Relaxed point defects in PtBa3O4 (P-1)

Each is one defect in a periodic cell, named by the atoms that it adds and removes. Nearby atoms may have rearranged, and its site needn't be the most stable one. Unless it was free, the lattice is the bulk crystal's, which may come from another functional.

Pt in place of one O atom (Ba48O63Pt17, charge -2), loosely relaxed in r2SCAN:
128
Lattice="8.0246 -7.885 -0.014 -8.0281 -7.8885 -0.014 0 -0.165 -18.8418" pbc="T T T"
O 0.855 -14.866 -17.603
O -2.994 -10.944 -17.6
O 0.983 -10.941 -17.581
O -3.167 -7.135 -17.62
O 1.172 -7.139 -17.598
O 5.164 -6.984 -17.612
Ba -1.014 -4.829 -17.64
O -2.966 -3.114 -17.603
O 0.959 -3.108 -17.589
Ba -5.046 -9.202 -17.519
Ba 3.055 -9.205 -17.528
Ba 7.016 -8.903 -17.46
Ba -1.012 -12.795 -17.435
Ba -1.015 -8.92 -17.419
Ba -5.033 -5.244 -17.438
Ba 3.049 -5.247 -17.437
O 3.31 -7.591 -15.664
O 3.029 -11.313 -15.607
O -5.313 -7.585 -15.649
O 2.99 -3.429 -15.594
Pt 0.873 -14.875 -15.519
Pt -3.05 -10.914 -15.517
Pt 1.039 -10.912 -15.51
Pt -3.288 -7.155 -15.499
Pt 1.288 -7.157 -15.485
Pt 5.146 -6.99 -15.516
Pt -2.98 -3.105 -15.51
Pt 0.976 -3.105 -15.504
O -1.005 -10.794 -15.393
Pt -0.999 -6.482 -15.44
O -1.003 -2.657 -15.403
O -1.006 -14.259 -15.344
Ba -5.08 -9.096 -13.582
Ba 3.074 -9.094 -13.583
Ba -5.029 -5.143 -13.606
Ba 3.021 -5.14 -13.604
Ba -1.005 -12.686 -13.458
Ba -1.004 -8.894 -13.543
Ba 7.023 -8.791 -13.547
O 0.969 -14.864 -13.432
O 4.996 -10.967 -13.442
O -3.073 -10.909 -13.434
O 1.064 -10.907 -13.426
O -3.229 -7.111 -13.389
O 1.223 -7.11 -13.377
O 5.046 -6.978 -13.429
O 1.024 -3.082 -13.42
Ba -1.003 -4.727 -13.323
Ba 1.006 -14.856 -10.82
O 3.001 -12.89 -10.786
Ba -3.034 -10.906 -10.796
Ba 1.024 -10.907 -10.802
Ba 4.985 -10.903 -10.782
O -1.001 -8.955 -10.774
Ba -3.034 -7.006 -10.817
Ba 1.029 -7.004 -10.819
Ba 5.009 -6.969 -10.804
O 3.012 -5.003 -10.771
Ba 1.031 -3.02 -10.771
O -0.999 -1.079 -10.762
O -1.003 -12.894 -10.712
O -5.06 -8.973 -10.728
O 3.043 -8.972 -10.727
O -0.999 -5.057 -10.676
O 1.001 -14.851 -8.062
Ba -0.994 -12.887 -8.076
Ba 2.992 -12.894 -8.089
O -3.016 -10.906 -8.069
O 1.002 -10.903 -8.051
O 5.011 -10.905 -8.081
Ba -5.023 -8.943 -8.062
Ba -0.994 -8.944 -8.085
Ba 2.988 -8.942 -8.063
O -3.027 -6.97 -8.055
O 5.014 -6.963 -8.07
Ba -0.991 -5.023 -8.064
Ba 2.993 -5.009 -8.071
Ba -0.99 -1.052 -8.07
O 1.013 -6.972 -8.027
O 1.007 -3.02 -8.039
O 2.956 -12.847 -5.454
O -5.068 -8.912 -5.45
O 2.957 -8.899 -5.455
O -0.96 -4.969 -5.461
O -0.961 -12.842 -5.446
O -0.966 -8.905 -5.439
Ba 5.022 -7.056 -5.351
O 2.964 -4.965 -5.438
Ba -3.009 -3.126 -5.357
O -0.95 -1.023 -5.437
Ba 0.993 -14.771 -5.283
Ba -3.017 -11.003 -5.347
Ba 1.001 -10.832 -5.265
Ba -3.016 -7.069 -5.34
Ba 1.001 -6.903 -5.252
Ba 0.998 -2.959 -5.268
O 5.016 -9.166 -3.564
O -3.017 -9.193 -3.496
O -3.016 -5.236 -3.515
O 5.017 -5.232 -3.513
Pt -1.014 -12.81 -3.377
Pt 3.008 -12.817 -3.382
Pt -5.023 -8.885 -3.382
Pt -1.017 -8.866 -3.364
Pt 3.02 -8.868 -3.387
Pt 7.017 -8.89 -3.378
Pt -1.013 -4.941 -3.395
Pt 3.018 -4.93 -3.365
O 0.998 -12.616 -3.19
O 1.002 -8.744 -3.163
O -7.031 -8.639 -3.207
O 1.002 -4.783 -3.178
Ba -3.02 -3.011 -1.459
Ba 0.983 -14.678 -1.373
Ba -3.009 -10.899 -1.421
Ba 0.992 -10.752 -1.362
Ba -3.044 -6.974 -1.413
Ba 5.032 -6.944 -1.418
Ba 1.019 -6.84 -1.355
O -1.063 -4.946 -1.356
Ba 1.008 -2.865 -1.397
O -1.055 -12.792 -1.314
O -4.99 -8.886 -1.328
O -1.059 -8.854 -1.29
O 3.084 -8.872 -1.335
O 6.969 -8.886 -1.308
O -4.973 -4.92 -1.296
O 3.062 -4.922 -1.294
